Relaxed structures from a DFT study of bis(hexafluoroacetylacetonato)palladium adsorbed on bare Cu(111)

They can include metastable forms and reference structures, such as a clean host or a free molecule. Learned potentials proposed many of the starting structures, and made any amorphous part.

The free adsorbate (C10F12H2O4Pd), relaxed in r2SCAN+rVV10:
29
C10F12H2O4Pd
Pd -0.001 -0.003 -0.002
F -3.624 1.544 2.427
C -3.912 1.098 1.201
F -4.843 1.903 0.674
F -4.439 -0.126 1.313
C -2.636 1.044 0.346
O -1.763 0.287 0.854
C -2.577 1.788 -0.828
C -1.465 1.8 -1.665
C -1.501 2.655 -2.941
F -0.508 3.549 -2.921
F -1.345 1.878 -4.017
F -2.655 3.321 -3.074
O -0.37 1.186 -1.542
H -3.432 2.384 -1.101
F 4.428 0.12 -1.338
C 3.909 -1.105 -1.205
F 4.846 -1.897 -0.67
F 3.619 -1.572 -2.424
C 2.635 -1.047 -0.349
O 1.76 -0.293 -0.858
C 2.578 -1.787 0.829
C 1.466 -1.798 1.666
C 1.506 -2.647 2.947
F 2.664 -3.304 3.085
F 0.518 -3.547 2.929
F 1.342 -1.865 4.018
O 0.369 -1.188 1.54
H 3.434 -2.379 1.105

A slab (C10Cu108F12H2O4Pd), relaxed in r2SCAN+rVV10 with the first 54 atoms held:
137
Lattice="13.0813 0 0 -6.5407 11.3288 0 0 0 30" pbc="T T F"
Cu 2.907 0 5
Cu 7.267 0 5
Cu 11.628 0 5
Cu 0.727 1.259 5
Cu 5.087 1.259 5
Cu 9.448 1.259 5
Cu -1.454 2.518 5
Cu 2.907 2.518 5
Cu 7.267 2.518 5
Cu 0.727 3.776 5
Cu 5.087 3.776 5
Cu 9.448 3.776 5
Cu -1.454 5.035 5
Cu 2.907 5.035 5
Cu 7.267 5.035 5
Cu -3.634 6.294 5
Cu 0.727 6.294 5
Cu 5.087 6.294 5
Cu -1.454 7.553 5
Cu 2.907 7.553 5
Cu 7.267 7.553 5
Cu -3.634 8.811 5
Cu 0.727 8.811 5
Cu 5.087 8.811 5
Cu -5.814 10.07 5
Cu -1.454 10.07 5
Cu 2.907 10.07 5
Cu 1.454 0 7.056
Cu 5.814 0 7.056
Cu 10.174 0 7.056
Cu -0.727 1.259 7.056
Cu 3.634 1.259 7.056
Cu 7.994 1.259 7.056
Cu 1.454 2.518 7.056
Cu 5.814 2.518 7.056
Cu 10.174 2.518 7.056
Cu -0.727 3.776 7.056
Cu 3.634 3.776 7.056
Cu 7.994 3.776 7.056
Cu -2.907 5.035 7.056
Cu 1.454 5.035 7.056
Cu 5.814 5.035 7.056
Cu -0.727 6.294 7.056
Cu 3.634 6.294 7.056
Cu 7.994 6.294 7.056
Cu -2.907 7.553 7.056
Cu 1.454 7.553 7.056
Cu 5.814 7.553 7.056
Cu -5.087 8.811 7.056
Cu -0.727 8.811 7.056
Cu 3.634 8.811 7.056
Cu -2.907 10.07 7.056
Cu 1.454 10.07 7.056
Cu 5.814 10.07 7.056
Cu 6.537 1.249 9.097
Cu 2.177 1.255 9.112
Cu 10.899 1.251 9.09
Cu -0.001 2.509 9.096
Cu 4.348 2.49 9.08
Cu 8.715 2.508 9.1
Cu 2.193 3.772 9.129
Cu 6.54 3.768 9.105
Cu 10.895 3.766 9.094
Cu 0 5.022 9.097
Cu 4.352 5.038 9.146
Cu 8.694 5.021 9.126
Cu -2.184 6.277 9.089
Cu 2.18 6.273 9.116
Cu -0.004 7.54 9.093
Cu 4.358 7.531 9.12
Cu 8.712 7.531 9.09
Cu -2.185 8.79 9.088
Cu 2.171 8.805 9.087
Cu 6.53 8.799 9.093
Cu -4.371 10.053 9.089
Cu -0.006 10.058 9.094
Cu 4.349 10.065 9.09
Cu -2.192 11.304 9.09
Cu 2.174 11.32 9.089
Cu 6.533 11.319 9.091
Cu 6.517 6.269 9.152
Cu 5.114 3.677 11.038
Cu 11.623 0 11.134
Cu 0.713 1.239 11.132
Cu 5.106 1.159 11.11
Cu 9.453 1.231 11.118
Cu 7.288 2.454 11.142
Cu 11.621 2.498 11.132
Cu 9.46 3.745 11.136
Cu 0.697 3.757 11.131
Cu -1.465 5.015 11.134
Cu -3.62 6.279 11.122
Cu 0.685 6.29 11.137
Cu -1.465 7.528 11.131
Cu 2.859 7.593 11.113
Cu 7.284 7.581 11.111
Cu -3.633 8.795 11.115
Cu 0.708 8.795 11.137
Cu 5.08 8.853 11.123
Cu -1.459 10.023 11.122
Cu 2.901 10.066 11.135
Cu 7.264 10.074 11.127
Cu -3.644 11.29 11.128
Cu 0.742 11.282 11.136
Cu 2.894 2.454 11.167
Cu 7.291 5.008 11.21
Cu 2.836 5.061 11.218
Cu 5.061 6.379 11.251
O 4.182 3.438 12.862
C 3.521 4.612 13.14
O 6.577 4.97 13.173
C 4.291 5.816 13.352
C 5.681 5.937 13.385
Pd 6.073 3.037 13.598
H 3.734 6.665 13.733
F 7.468 7.473 13.734
F 1.612 3.392 13.865
O 5.491 1.141 14.017
F -1.977 10.031 14.041
O 8.001 2.733 14.19
C 2.434 4.412 14.177
C 6.253 7.092 14.185
F 5.459 8.176 14.172
F 10.598 2.515 14.255
F 1.679 5.515 14.327
C 6.334 0.262 14.353
C 7.714 0.372 14.511
F 10.48 0.364 14.488
C 8.421 1.577 14.452
F -0.015 9.209 14.455
C -0.841 10.234 14.713
C 9.913 1.53 14.836
H 1.724 10.807 14.765
F 2.961 4.118 15.385
F 6.422 6.727 15.466
F -1.126 10.212 16.023
F 10.037 1.663 16.166

A slab (C10Cu108F12H2O4Pd), relaxed in r2SCAN+rVV10 with the first 54 atoms held:
137
Lattice="13.0813 0 0 -6.5407 11.3288 0 0 0 30" pbc="T T F"
Cu 2.907 0 5
Cu 7.267 0 5
Cu 11.628 0 5
Cu 0.727 1.259 5
Cu 5.087 1.259 5
Cu 9.448 1.259 5
Cu -1.454 2.518 5
Cu 2.907 2.518 5
Cu 7.267 2.518 5
Cu 0.727 3.776 5
Cu 5.087 3.776 5
Cu 9.448 3.776 5
Cu -1.454 5.035 5
Cu 2.907 5.035 5
Cu 7.267 5.035 5
Cu -3.634 6.294 5
Cu 0.727 6.294 5
Cu 5.087 6.294 5
Cu -1.454 7.553 5
Cu 2.907 7.553 5
Cu 7.267 7.553 5
Cu -3.634 8.811 5
Cu 0.727 8.811 5
Cu 5.087 8.811 5
Cu -5.814 10.07 5
Cu -1.454 10.07 5
Cu 2.907 10.07 5
Cu 1.454 0 7.056
Cu 5.814 0 7.056
Cu 10.174 0 7.056
Cu -0.727 1.259 7.056
Cu 3.634 1.259 7.056
Cu 7.994 1.259 7.056
Cu 1.454 2.518 7.056
Cu 5.814 2.518 7.056
Cu 10.174 2.518 7.056
Cu -0.727 3.776 7.056
Cu 3.634 3.776 7.056
Cu 7.994 3.776 7.056
Cu -2.907 5.035 7.056
Cu 1.454 5.035 7.056
Cu 5.814 5.035 7.056
Cu -0.727 6.294 7.056
Cu 3.634 6.294 7.056
Cu 7.994 6.294 7.056
Cu -2.907 7.553 7.056
Cu 1.454 7.553 7.056
Cu 5.814 7.553 7.056
Cu -5.087 8.811 7.056
Cu -0.727 8.811 7.056
Cu 3.634 8.811 7.056
Cu -2.907 10.07 7.056
Cu 1.454 10.07 7.056
Cu 5.814 10.07 7.056
Cu 8.704 -0.001 9.09
Cu 2.168 1.239 9.088
Cu 10.891 1.241 9.088
Cu 6.528 1.253 9.092
Cu -0.006 2.501 9.086
Cu 4.35 2.505 9.089
Cu 8.713 2.514 9.092
Cu 2.185 3.773 9.123
Cu 6.536 3.77 9.091
Cu 10.898 3.765 9.09
Cu 0.005 5.036 9.122
Cu 4.348 5.03 9.141
Cu 8.717 5.027 9.093
Cu -2.184 6.285 9.093
Cu 2.183 6.267 9.148
Cu 6.524 6.275 9.117
Cu 0.008 7.53 9.128
Cu 4.369 7.527 9.106
Cu 8.713 7.538 9.096
Cu -2.185 8.796 9.092
Cu 2.166 8.808 9.076
Cu 6.524 8.79 9.116
Cu 4.348 10.042 9.113
Cu -4.368 10.051 9.094
Cu -0.009 10.058 9.098
Cu -2.191 11.317 9.091
Cu 6.53 11.31 9.089
Cu 2.883 7.624 11.04
Cu 7.236 0.008 11.136
Cu 11.623 -0.001 11.128
Cu 0.714 1.22 11.123
Cu 5.076 1.221 11.137
Cu 9.436 1.267 11.122
Cu 2.903 2.437 11.12
Cu 7.27 2.494 11.139
Cu 11.611 2.496 11.113
Cu 0.695 3.716 11.106
Cu 5.117 3.692 11.112
Cu 9.444 3.762 11.132
Cu -1.483 5.017 11.122
Cu 7.29 4.995 11.135
Cu 9.443 6.275 11.135
Cu -1.48 7.542 11.134
Cu 7.284 7.533 11.135
Cu -3.641 8.792 11.132
Cu 0.7 8.837 11.143
Cu -1.474 10.054 11.119
Cu 2.871 10.133 11.115
Cu 7.267 10.056 11.133
Cu -3.645 11.29 11.135
Cu 2.916 4.912 11.247
Cu 5.144 6.236 11.213
Cu 0.697 6.282 11.213
Cu 5.099 8.832 11.172
O 3.797 7.842 12.874
C 4.457 6.665 13.142
O 1.398 6.307 13.18
C 3.686 5.461 13.349
C 2.295 5.341 13.386
Pd 1.905 8.241 13.601
F 0.509 3.805 13.736
H 4.242 4.609 13.723
F 6.37 7.877 13.875
F 9.966 1.243 14.044
O 2.49 10.136 14.022
F 2.519 3.097 14.16
C 1.726 4.182 14.183
C 5.546 6.857 14.18
O -0.026 8.553 14.186
F 6.298 5.751 14.323
F -2.622 8.781 14.252
C 1.65 11.017 14.358
F 8.007 2.071 14.462
C -0.442 9.709 14.453
F -2.495 10.93 14.491
C 0.27 10.911 14.516
C 8.83 1.042 14.718
H 6.264 0.477 14.773
C -1.934 9.761 14.837
F 5.019 7.145 15.39
F 1.565 4.542 15.466
F 9.117 1.062 16.027
F -2.058 9.624 16.166

A slab (C10Cu108F12H2O4Pd), relaxed in r2SCAN+rVV10 with the first 54 atoms held:
137
Lattice="13.0813 0 0 -6.5407 11.3288 0 0 0 30" pbc="T T F"
Cu 2.907 0 5
Cu 7.267 0 5
Cu 11.628 0 5
Cu 0.727 1.259 5
Cu 5.087 1.259 5
Cu 9.448 1.259 5
Cu -1.454 2.518 5
Cu 2.907 2.518 5
Cu 7.267 2.518 5
Cu 0.727 3.776 5
Cu 5.087 3.776 5
Cu 9.448 3.776 5
Cu -1.454 5.035 5
Cu 2.907 5.035 5
Cu 7.267 5.035 5
Cu -3.634 6.294 5
Cu 0.727 6.294 5
Cu 5.087 6.294 5
Cu -1.454 7.553 5
Cu 2.907 7.553 5
Cu 7.267 7.553 5
Cu -3.634 8.811 5
Cu 0.727 8.811 5
Cu 5.087 8.811 5
Cu -5.814 10.07 5
Cu -1.454 10.07 5
Cu 2.907 10.07 5
Cu 1.454 0 7.056
Cu 5.814 0 7.056
Cu 10.174 0 7.056
Cu -0.727 1.259 7.056
Cu 3.634 1.259 7.056
Cu 7.994 1.259 7.056
Cu 1.454 2.518 7.056
Cu 5.814 2.518 7.056
Cu 10.174 2.518 7.056
Cu -0.727 3.776 7.056
Cu 3.634 3.776 7.056
Cu 7.994 3.776 7.056
Cu -2.907 5.035 7.056
Cu 1.454 5.035 7.056
Cu 5.814 5.035 7.056
Cu -0.727 6.294 7.056
Cu 3.634 6.294 7.056
Cu 7.994 6.294 7.056
Cu -2.907 7.553 7.056
Cu 1.454 7.553 7.056
Cu 5.814 7.553 7.056
Cu -5.087 8.811 7.056
Cu -0.727 8.811 7.056
Cu 3.634 8.811 7.056
Cu -2.907 10.07 7.056
Cu 1.454 10.07 7.056
Cu 5.814 10.07 7.056
Cu 10.898 1.25 9.097
Cu 2.178 1.251 9.09
Cu 6.537 1.255 9.111
Cu -0.006 2.509 9.1
Cu 4.359 2.509 9.096
Cu 8.708 2.49 9.08
Cu 2.175 3.767 9.095
Cu 6.553 3.772 9.129
Cu 10.9 3.769 9.105
Cu -0.027 5.021 9.126
Cu 4.361 5.022 9.098
Cu 8.713 5.038 9.147
Cu 2.177 6.277 9.089
Cu 6.54 6.273 9.116
Cu -0.009 7.532 9.09
Cu 4.357 7.54 9.093
Cu 8.718 7.531 9.12
Cu -2.191 8.799 9.093
Cu 2.176 8.791 9.088
Cu 6.532 8.805 9.087
Cu -4.371 10.065 9.09
Cu -0.011 10.053 9.089
Cu 4.354 10.059 9.094
Cu -2.188 11.319 9.091
Cu 2.168 11.305 9.09
Cu 6.535 11.32 9.089
Cu -2.204 6.27 9.152
Cu 9.475 3.677 11.039
Cu 2.902 0 11.134
Cu 0.733 1.232 11.118
Cu 5.073 1.239 11.132
Cu 9.466 1.159 11.11
Cu 2.9 2.499 11.132
Cu 11.649 2.455 11.142
Cu 0.74 3.745 11.136
Cu 5.058 3.757 11.131
Cu 2.896 5.015 11.134
Cu 0.741 6.279 11.122
Cu 5.046 6.29 11.137
Cu 2.896 7.528 11.131
Cu -1.437 7.582 11.111
Cu 7.22 7.593 11.113
Cu 0.728 8.796 11.115
Cu 5.069 8.795 11.137
Cu -3.641 8.854 11.122
Cu 2.902 10.023 11.123
Cu -1.457 10.074 11.127
Cu 7.262 10.066 11.135
Cu 0.717 11.29 11.128
Cu 5.103 11.283 11.135
Cu 7.254 2.454 11.166
Cu -1.429 5.009 11.209
Cu 7.198 5.06 11.22
Cu -3.66 6.381 11.25
O 8.552 3.439 12.866
C 7.887 4.611 13.141
O -2.14 4.981 13.173
C 8.651 5.819 13.351
C -3.04 5.945 13.384
Pd 10.446 3.047 13.6
H 8.092 6.666 13.731
F -1.258 7.487 13.733
F 5.98 3.386 13.867
O 9.877 1.148 14.021
F 2.423 10.033 14.041
O -0.705 2.755 14.191
C 6.799 4.409 14.178
C -2.472 7.103 14.183
F -3.269 8.184 14.168
F 1.894 2.554 14.253
F 6.042 5.51 14.327
C 10.726 0.274 14.354
F 1.79 0.402 14.49
C 12.106 0.393 14.511
C -0.277 1.602 14.453
F 4.391 9.222 14.451
C 3.56 10.242 14.712
C 1.216 1.565 14.836
H 6.121 10.831 14.764
F 7.327 4.117 15.386
F -2.304 6.739 15.465
F 3.276 10.215 16.022
F 1.338 1.702 16.165

A slab (C10Cu108F12H2O4Pd), relaxed in r2SCAN+rVV10 with the first 54 atoms held:
137
Lattice="13.0813 0 0 -6.5407 11.3288 0 0 0 30" pbc="T T F"
Cu 2.907 0 5
Cu 7.267 0 5
Cu 11.628 0 5
Cu 0.727 1.259 5
Cu 5.087 1.259 5
Cu 9.448 1.259 5
Cu -1.454 2.518 5
Cu 2.907 2.518 5
Cu 7.267 2.518 5
Cu 0.727 3.776 5
Cu 5.087 3.776 5
Cu 9.448 3.776 5
Cu -1.454 5.035 5
Cu 2.907 5.035 5
Cu 7.267 5.035 5
Cu -3.634 6.294 5
Cu 0.727 6.294 5
Cu 5.087 6.294 5
Cu -1.454 7.553 5
Cu 2.907 7.553 5
Cu 7.267 7.553 5
Cu -3.634 8.811 5
Cu 0.727 8.811 5
Cu 5.087 8.811 5
Cu -5.814 10.07 5
Cu -1.454 10.07 5
Cu 2.907 10.07 5
Cu 1.454 0 7.056
Cu 5.814 0 7.056
Cu 10.174 0 7.056
Cu -0.727 1.259 7.056
Cu 3.634 1.259 7.056
Cu 7.994 1.259 7.056
Cu 1.454 2.518 7.056
Cu 5.814 2.518 7.056
Cu 10.174 2.518 7.056
Cu -0.727 3.776 7.056
Cu 3.634 3.776 7.056
Cu 7.994 3.776 7.056
Cu -2.907 5.035 7.056
Cu 1.454 5.035 7.056
Cu 5.814 5.035 7.056
Cu -0.727 6.294 7.056
Cu 3.634 6.294 7.056
Cu 7.994 6.294 7.056
Cu -2.907 7.553 7.056
Cu 1.454 7.553 7.056
Cu 5.814 7.553 7.056
Cu -5.087 8.811 7.056
Cu -0.727 8.811 7.056
Cu 3.634 8.811 7.056
Cu -2.907 10.07 7.056
Cu 1.454 10.07 7.056
Cu 5.814 10.07 7.056
Cu 2.173 1.246 9.1
Cu 6.532 1.246 9.099
Cu 10.891 1.245 9.095
Cu -0.007 2.505 9.098
Cu 4.353 2.504 9.098
Cu 8.713 2.505 9.096
Cu 2.176 3.765 9.105
Cu 6.533 3.763 9.098
Cu 10.893 3.765 9.097
Cu -0.007 5.024 9.108
Cu 4.349 5.024 9.107
Cu 8.713 5.022 9.098
Cu -2.187 6.279 9.101
Cu 2.171 6.278 9.104
Cu 6.533 6.282 9.1
Cu -0.003 7.537 9.105
Cu 4.352 7.539 9.099
Cu 8.715 7.54 9.098
Cu -2.187 8.799 9.098
Cu 2.171 8.799 9.099
Cu 6.534 8.798 9.095
Cu -4.367 10.058 9.097
Cu -0.008 10.057 9.099
Cu 4.351 10.057 9.095
Cu -2.188 11.316 9.097
Cu 2.171 11.316 9.099
Cu 6.534 11.315 9.097
Cu 0.715 1.237 11.133
Cu 5.075 1.237 11.135
Cu 9.434 1.241 11.134
Cu 2.899 2.494 11.137
Cu 7.258 2.497 11.134
Cu 11.612 2.497 11.124
Cu 0.716 3.752 11.134
Cu 5.075 3.757 11.129
Cu 9.431 3.755 11.134
Cu -1.471 5.011 11.148
Cu 7.255 5.018 11.134
Cu 5.079 6.28 11.144
Cu 9.435 6.273 11.134
Cu -1.466 7.532 11.127
Cu 2.893 7.537 11.132
Cu 7.259 7.536 11.134
Cu -3.648 8.793 11.133
Cu 0.712 8.796 11.138
Cu 5.079 8.793 11.125
Cu 7.258 10.049 11.135
Cu -1.465 10.053 11.134
Cu 2.896 10.054 11.133
Cu -3.645 11.308 11.138
Cu 0.714 11.311 11.139
Cu 5.076 11.31 11.126
Cu 2.89 5.019 11.16
Cu 0.721 6.272 11.161
F 0.369 1.336 14.114
F 5.754 3.381 14.116
Pd 1.793 5.702 14.062
F -2.173 8.02 14.11
F 3.222 10.066 14.114
O 1.052 3.854 14.187
O 3.57 4.806 14.21
O 0.015 6.597 14.203
O 2.535 7.549 14.193
F 11.344 1.826 14.272
F 7.004 5.143 14.304
F -3.42 6.256 14.3
F 5.327 9.574 14.291
C -0.183 3.641 14.35
C -1.235 4.555 14.393
C 4.636 5.466 14.369
C -1.051 5.936 14.358
C 4.82 6.847 14.409
C 3.769 7.762 14.363
H -2.236 4.176 14.533
H 5.821 7.225 14.552
C -0.506 2.171 14.672
C 5.851 4.579 14.69
C -2.266 6.822 14.682
C 4.092 9.232 14.682
F -0.448 2.002 16.003
F 5.911 4.398 16.02
F -2.323 7.001 16.013
F 4.022 9.405 16.013

The free adsorbate (C10F12H2O4Pd), relaxed in r2SCAN+rVV10:
29
C10F12H2O4Pd
Pd 0.001 -0.001 -0.008
F -4.447 1 0.827
C -3.948 1.506 -0.306
F -4.452 2.736 -0.468
F -4.368 0.749 -1.324
C -2.413 1.508 -0.245
O -1.945 0.341 -0.139
C -1.737 2.723 -0.302
C -0.35 2.825 -0.235
C 0.299 4.216 -0.299
F 0.949 4.467 0.843
F 1.179 4.268 -1.302
F -0.601 5.189 -0.485
O 0.51 1.91 -0.116
H -2.313 3.628 -0.402
F 4.315 -0.825 1.458
C 3.945 -1.502 0.366
F 4.453 -2.738 0.452
F 4.485 -0.905 -0.701
C 2.413 -1.508 0.25
O 1.946 -0.341 0.137
C 1.738 -2.725 0.285
C 0.352 -2.827 0.201
C -0.296 -4.22 0.249
F 0.61 -5.2 0.34
F -1.021 -4.426 -0.855
F -1.109 -4.308 1.307
O -0.509 -1.912 0.089
H 2.315 -3.629 0.381

A slab (C10Cu108F12H2O4Pd), relaxed in rev-vdW-DF2 with the first 54 atoms held:
137
Lattice="13.2553 0 0 -6.6277 11.4794 0 0 0 30.399" pbc="T T F"
Cu 2.946 0 5.066
Cu 7.364 0 5.066
Cu 11.783 0 5.066
Cu 0.737 1.276 5.066
Cu 5.155 1.276 5.066
Cu 9.574 1.276 5.066
Cu -1.473 2.551 5.066
Cu 2.946 2.551 5.066
Cu 7.364 2.551 5.066
Cu 0.737 3.826 5.066
Cu 5.155 3.826 5.066
Cu 9.574 3.826 5.066
Cu -1.473 5.102 5.066
Cu 2.946 5.102 5.066
Cu 7.364 5.102 5.066
Cu -3.682 6.378 5.066
Cu 0.737 6.378 5.066
Cu 5.155 6.378 5.066
Cu -1.473 7.654 5.066
Cu 2.946 7.654 5.066
Cu 7.364 7.654 5.066
Cu -3.682 8.928 5.066
Cu 0.737 8.928 5.066
Cu 5.155 8.928 5.066
Cu -5.891 10.204 5.066
Cu -1.473 10.204 5.066
Cu 2.946 10.204 5.066
Cu 1.473 0 7.15
Cu 5.891 0 7.15
Cu 10.309 0 7.15
Cu -0.737 1.276 7.15
Cu 3.682 1.276 7.15
Cu 8.1 1.276 7.15
Cu 1.473 2.551 7.15
Cu 5.891 2.551 7.15
Cu 10.309 2.551 7.15
Cu -0.737 3.826 7.15
Cu 3.682 3.826 7.15
Cu 8.1 3.826 7.15
Cu -2.946 5.102 7.15
Cu 1.473 5.102 7.15
Cu 5.891 5.102 7.15
Cu -0.737 6.378 7.15
Cu 3.682 6.378 7.15
Cu 8.1 6.378 7.15
Cu -2.946 7.654 7.15
Cu 1.473 7.654 7.15
Cu 5.891 7.654 7.15
Cu -5.155 8.928 7.15
Cu -0.737 8.928 7.15
Cu 3.682 8.928 7.15
Cu -2.946 10.204 7.15
Cu 1.473 10.204 7.15
Cu 5.891 10.204 7.15
Cu 2.201 1.264 9.224
Cu 6.622 1.263 9.216
Cu 11.04 1.265 9.21
Cu -0.004 2.538 9.213
Cu 4.404 2.521 9.199
Cu 8.825 2.538 9.222
Cu 2.222 3.822 9.249
Cu 6.623 3.814 9.229
Cu 11.037 3.813 9.213
Cu -0.003 5.086 9.215
Cu 8.807 5.084 9.245
Cu 2.21 6.349 9.24
Cu -2.215 6.356 9.209
Cu -0.004 7.635 9.213
Cu 4.414 7.626 9.24
Cu 8.827 7.628 9.207
Cu -2.216 8.903 9.207
Cu 2.199 8.917 9.206
Cu 6.613 8.914 9.208
Cu -4.432 10.182 9.209
Cu -0.008 10.188 9.211
Cu 4.404 10.195 9.209
Cu -2.224 11.451 9.207
Cu 2.201 11.466 9.208
Cu 6.616 11.466 9.211
Cu 4.409 5.1 9.272
Cu 6.6 6.347 9.27
Cu 5.176 3.718 11.19
Cu 7.376 7.677 11.246
Cu 0.717 1.249 11.282
Cu 5.165 1.169 11.255
Cu 9.572 1.242 11.27
Cu 2.921 2.477 11.294
Cu 7.376 2.482 11.303
Cu 11.772 2.526 11.28
Cu 0.707 3.801 11.275
Cu 9.581 3.788 11.285
Cu -1.487 5.075 11.284
Cu 0.696 6.364 11.286
Cu 9.582 6.356 11.272
Cu -1.486 7.621 11.282
Cu 2.895 7.686 11.262
Cu -3.684 8.905 11.267
Cu 0.714 8.906 11.286
Cu 5.143 8.966 11.269
Cu -1.482 10.151 11.27
Cu 2.933 10.194 11.286
Cu 7.356 10.2 11.278
Cu -3.696 11.433 11.279
Cu 0.744 11.428 11.282
Cu 5.144 11.474 11.283
Cu 2.884 5.117 11.39
Cu 7.382 5.071 11.356
Cu 5.125 6.463 11.402
O 4.3 3.527 13.052
C 3.64 4.702 13.337
O 6.705 5.063 13.368
C 4.411 5.914 13.543
C 5.806 6.023 13.602
Pd 6.197 3.115 13.795
H 3.85 6.766 13.933
F 7.607 7.561 13.983
F 1.737 3.461 14.098
O 5.594 1.223 14.242
O 8.128 2.806 14.408
C 2.554 4.503 14.388
C 6.377 7.18 14.417
F 5.58 8.276 14.401
F -2.007 10.275 14.358
F 1.781 5.61 14.527
C 6.423 0.347 14.645
F 10.73 2.579 14.565
C 8.53 1.652 14.743
F 10.589 0.418 14.848
C 7.804 0.457 14.843
F -0.039 9.433 14.791
C -0.861 10.481 15.032
C 10.02 1.607 15.161
H 1.714 11.043 15.155
F 3.098 4.237 15.609
F 6.525 6.8 15.71
F -1.148 10.484 16.355
F 10.12 1.772 16.501

A slab (C10Cu108F12H2O4Pd), relaxed in vdW-DF2 with the first 54 atoms held:
137
Lattice="13.7917 0 0 -6.8958 11.9439 0 0 0 31.629" pbc="T T F"
Cu 3.065 0 5.271
Cu 7.662 0 5.271
Cu 12.259 0 5.271
Cu 0.766 1.327 5.271
Cu 5.363 1.327 5.271
Cu 9.961 1.327 5.271
Cu -1.533 2.655 5.271
Cu 3.065 2.655 5.271
Cu 7.662 2.655 5.271
Cu 0.767 3.981 5.271
Cu 5.363 3.981 5.271
Cu 9.961 3.981 5.271
Cu -1.533 5.308 5.271
Cu 3.065 5.308 5.271
Cu 7.662 5.308 5.271
Cu -3.831 6.636 5.271
Cu 0.766 6.636 5.271
Cu 5.363 6.636 5.271
Cu -1.533 7.963 5.271
Cu 3.065 7.963 5.271
Cu 7.662 7.963 5.271
Cu -3.831 9.289 5.271
Cu 0.767 9.289 5.271
Cu 5.363 9.289 5.271
Cu -6.13 10.617 5.271
Cu -1.533 10.617 5.271
Cu 3.065 10.617 5.271
Cu 1.533 0 7.439
Cu 6.13 0 7.439
Cu 10.726 0 7.439
Cu -0.766 1.327 7.439
Cu 3.831 1.327 7.439
Cu 8.428 1.327 7.439
Cu 1.533 2.655 7.439
Cu 6.13 2.655 7.439
Cu 10.726 2.655 7.439
Cu -0.766 3.981 7.439
Cu 3.831 3.981 7.439
Cu 8.428 3.981 7.439
Cu -3.065 5.308 7.439
Cu 1.533 5.308 7.439
Cu 6.13 5.308 7.439
Cu -0.767 6.636 7.439
Cu 3.831 6.636 7.439
Cu 8.428 6.636 7.439
Cu -3.065 7.963 7.439
Cu 1.533 7.963 7.439
Cu 6.13 7.963 7.439
Cu -5.363 9.289 7.439
Cu -0.767 9.289 7.439
Cu 3.831 9.289 7.439
Cu -3.065 10.617 7.439
Cu 1.533 10.617 7.439
Cu 6.13 10.617 7.439
Cu 2.287 1.296 9.58
Cu 6.879 1.31 9.587
Cu 11.485 1.303 9.579
Cu -0.011 2.625 9.584
Cu 4.597 2.643 9.623
Cu 9.168 2.632 9.587
Cu 2.285 3.952 9.583
Cu 11.484 3.955 9.58
Cu -0.011 5.282 9.585
Cu 4.592 5.267 9.614
Cu 9.162 5.277 9.616
Cu -2.31 6.604 9.581
Cu 2.285 6.614 9.579
Cu 6.889 6.591 9.614
Cu -0.015 7.935 9.585
Cu 4.58 7.941 9.574
Cu 9.18 7.934 9.583
Cu -2.315 9.259 9.585
Cu 2.283 9.264 9.585
Cu 6.876 9.265 9.579
Cu -4.614 10.589 9.586
Cu -0.021 10.585 9.578
Cu 4.581 10.591 9.585
Cu -2.316 11.916 9.584
Cu 2.285 11.916 9.573
Cu 6.882 11.917 9.586
Cu 6.874 3.965 9.66
Cu 0.741 1.281 11.748
Cu 5.332 1.252 11.73
Cu 9.957 1.267 11.704
Cu 3.015 2.595 11.728
Cu 7.658 2.573 11.747
Cu 12.249 2.605 11.745
Cu 0.733 3.936 11.739
Cu 9.981 3.926 11.718
Cu -1.545 5.266 11.749
Cu 3.01 5.287 11.712
Cu 0.736 6.599 11.745
Cu 5.32 6.641 11.715
Cu 9.973 6.611 11.724
Cu -1.548 7.922 11.747
Cu 3.034 7.933 11.749
Cu 7.637 7.959 11.715
Cu 0.745 9.242 11.746
Cu -3.849 9.259 11.738
Cu -1.555 10.565 11.74
Cu 3.044 10.572 11.747
Cu 7.638 10.583 11.749
Cu 0.754 11.872 11.705
Cu 5.344 11.898 11.742
Cu 7.667 5.298 11.842
Cu 5.336 9.262 11.752
Cu -3.859 11.898 11.751
Cu 5.304 3.95 11.853
O 5.323 3.909 14.137
O 7.877 5.171 14.11
Pd 7.363 3.001 14.396
F 2.674 4.696 14.621
F 8.968 7.676 14.664
O 9.381 2.356 14.849
O 6.642 1.007 14.854
C 5.058 4.9 14.936
C 7.277 5.978 14.935
F -1.425 10.588 14.932
F 11.964 1.895 15.024
C 7.412 0.068 15.224
C 9.656 1.175 15.229
F 0.512 9.573 15.235
F 4.714 11.664 15.18
C 5.929 5.931 15.318
C 8.808 0.066 15.402
C 11.158 0.956 15.593
C 3.664 4.821 15.582
C 8.215 6.997 15.604
C -0.226 10.685 15.575
H 2.368 11.085 15.721
H 5.571 6.667 16.02
F 3.352 5.923 16.33
F 7.549 7.94 16.338
F 3.565 3.721 16.394
F 9.101 6.365 16.438
F -0.467 10.62 16.922
F 11.331 1.02 16.951

The free adsorbate (C10F12H2O4Pd), relaxed in rev-vdW-DF2:
29
C10F12H2O4Pd
Pd 0 0.001 0
F -3.629 1.601 2.442
C -3.925 1.123 1.216
F -4.869 1.921 0.674
F -4.453 -0.109 1.358
C -2.648 1.057 0.352
O -1.768 0.296 0.863
C -2.591 1.795 -0.833
C -1.478 1.804 -1.678
C -1.519 2.654 -2.965
F -0.532 3.573 -2.944
F -1.342 1.868 -4.046
F -2.693 3.306 -3.11
O -0.373 1.189 -1.55
H -3.453 2.392 -1.11
F 4.462 0.136 -1.321
C 3.936 -1.1 -1.201
F 4.878 -1.903 -0.662
F 3.652 -1.561 -2.436
C 2.652 -1.048 -0.346
O 1.771 -0.289 -0.858
C 2.59 -1.796 0.833
C 1.474 -1.812 1.672
C 1.508 -2.678 2.95
F 2.681 -3.331 3.094
F 0.522 -3.597 2.912
F 1.325 -1.904 4.039
O 0.37 -1.194 1.547
H 3.452 -2.394 1.109
